Relaxed structures from a DFT study of the gas-phase oxidative addition MoCp2 + H2O → MoHCp2(OH)

They can include metastable forms and fragments. Learned potentials proposed many of the starting structures.

A free molecule (10 C, 12 H, 1 Mo and 1 O atoms, singlet), relaxed in ωB97X-D3(BJ):
24
pbc="F F F"
Mo 0.231 0.066 -0.14
C -1.516 -0.737 -1.299
H -1.757 -1.797 -1.358
C -0.731 0.004 -2.244
H -0.228 -0.406 -3.117
C -0.747 1.366 -1.86
H -0.158 2.153 -2.326
C -1.491 1.51 -0.67
H -1.683 2.441 -0.141
C -1.99 0.201 -0.333
H -2.674 -0.019 0.483
C 1.764 0.013 1.665
H 2.651 0.642 1.622
C 0.499 0.434 2.125
H 0.274 1.379 2.615
C -0.415 -0.652 1.874
H -1.454 -0.685 2.192
C 0.293 -1.711 1.229
H -0.097 -2.69 0.958
C 1.653 -1.277 1.096
H 2.465 -1.849 0.652
H 1.152 -0.873 -1.159
O 1.658 1.436 -0.629
H 2.298 1.051 -1.235
